Relaxed structures: Im-3m W(110) on I-42d AgGaTe2(110)

8 cells of W(110) on 1 of AgGaTe2(110), with [1-1-2] along [1-11]; the film is strained by +0.0% and −4.5% in the plane and +1.9% along its normal. The learned potential PET-MAD placed the film on the substrate, for up to three pairs of terminations. DFT then relaxed up to 6 Å on each side of the interface, with the rest of the substrate held and the rest of the film rigid, and the same atoms of each slab alone.

The interface (Ag10Ga10Te20W48), relaxed in r2SCAN+rVV10:
88
Lattice="7.5084 0 0 -2.1894 7.1821 0 0 0 48" pbc="T T F"
Te -1.161 6.201 6.838
Te 3.776 2.854 7.449
Ga 6.065 3.987 7.986
Ag 3.167 0.155 8.061
Ag -1.96 6.928 9.393
Te 0.125 2.63 9.559
Ga 2.579 3.597 9.651
Te 2.801 6.217 9.759
Te 3.825 2.63 11.783
Ga 3.754 0 11.863
Ag -1.095 3.591 11.863
Te -0.93 6.348 11.942
Te 2.824 6.348 14.018
Ga 0 0 14.097
Ag 2.659 3.591 14.097
Te 0.07 2.63 14.176
Ag 3.754 0 16.331
Ga -1.095 3.591 16.331
Te -1.024 6.221 16.252
Te 3.919 2.757 16.41
Te 0.165 2.757 18.486
Ag 0 0 18.566
Ga 2.659 3.591 18.566
Te 2.73 6.221 18.645
Te 3.825 2.63 20.721
Ga 3.754 0 20.8
Ag -1.095 3.591 20.8
Te -0.93 6.348 20.879
Ga 0.021 0.019 23.039
Ag 2.65 3.658 22.98
Te 2.829 6.391 22.952
Te 0.094 2.644 23.102
Ag 3.699 0.111 25.185
Ga 6.331 3.564 25.197
Te -1.085 6.231 25.23
Te 3.827 2.839 25.387
Te -0.169 2.681 27.565
Ag 5.146 6.953 27.552
Te 2.232 6.069 27.657
Ga 4.11 3.417 27.89
W 5.635 0.308 29.856
W 0.691 1.201 29.943
W 5.776 3.002 29.882
W 0.806 3.909 29.874
W 3.337 4.797 29.934
W 0.892 6.598 29.948
W 3.239 2.086 29.981
W -1.607 5.69 29.965
W -0.527 2.111 32.146
W 4.671 6.599 32.137
W 1.878 0.313 32.188
W 4.436 1.209 32.16
W 2.008 3.017 32.167
W 4.552 3.895 32.191
W -0.412 4.8 32.156
W 2.128 5.705 32.159
W 5.649 0.317 34.432
W 0.678 1.213 34.432
W 3.223 2.112 34.445
W 5.769 3.01 34.433
W 0.8 3.91 34.431
W 3.344 4.809 34.433
W -1.624 5.705 34.441
W 0.916 6.602 34.435
W 1.895 0.32 36.705
W 4.437 1.217 36.705
W -0.53 2.115 36.705
W 2.012 3.013 36.705
W 4.554 3.91 36.705
W -0.412 4.808 36.705
W 2.13 5.706 36.705
W 4.672 6.604 36.705
W 5.651 0.319 38.97
W 0.685 1.216 38.97
W 3.227 2.114 38.97
W 5.769 3.012 38.97
W 0.802 3.91 38.97
W 3.344 4.808 38.97
W -1.622 5.705 38.97
W 0.92 6.603 38.97
W 1.9 0.317 41.176
W 4.442 1.215 41.176
W -0.525 2.113 41.176
W 2.017 3.011 41.176
W 4.559 3.909 41.176
W -0.407 4.806 41.176
W 2.135 5.704 41.176
W 4.677 6.602 41.176

The strained slab of Im-3m W(110) alone (W48), relaxed in r2SCAN+rVV10:
48
Lattice="7.5084 0 0 -2.1894 7.1821 0 0 0 25.6" pbc="T T F"
W 5.647 0.323 7.178
W 0.681 1.221 7.178
W 3.223 2.119 7.178
W 5.765 3.017 7.178
W 0.798 3.914 7.178
W 3.341 4.811 7.178
W -1.625 5.71 7.178
W 0.917 6.608 7.178
W 1.893 0.323 9.393
W 4.435 1.221 9.393
W -0.531 2.119 9.393
W 2.011 3.016 9.393
W 4.553 3.914 9.393
W -0.414 4.812 9.393
W 2.128 5.71 9.393
W 4.67 6.607 9.393
W 5.646 0.323 11.673
W 0.68 1.221 11.674
W 3.222 2.119 11.674
W 5.764 3.017 11.673
W 0.798 3.914 11.674
W 3.34 4.812 11.674
W -1.627 5.71 11.674
W 0.915 6.608 11.673
W 1.892 0.323 13.94
W 4.434 1.221 13.94
W -0.533 2.119 13.94
W 2.009 3.016 13.94
W 4.551 3.914 13.94
W -0.415 4.812 13.94
W 2.127 5.71 13.94
W 4.669 6.607 13.94
W 5.648 0.322 16.206
W 0.682 1.22 16.206
W 3.224 2.118 16.206
W 5.766 3.015 16.206
W 0.799 3.913 16.206
W 3.341 4.811 16.206
W -1.625 5.709 16.206
W 0.917 6.607 16.206
W 1.897 0.321 18.412
W 4.439 1.219 18.412
W -0.528 2.116 18.412
W 2.014 3.014 18.412
W 4.556 3.912 18.412
W -0.41 4.81 18.412
W 2.132 5.707 18.412
W 4.674 6.605 18.412
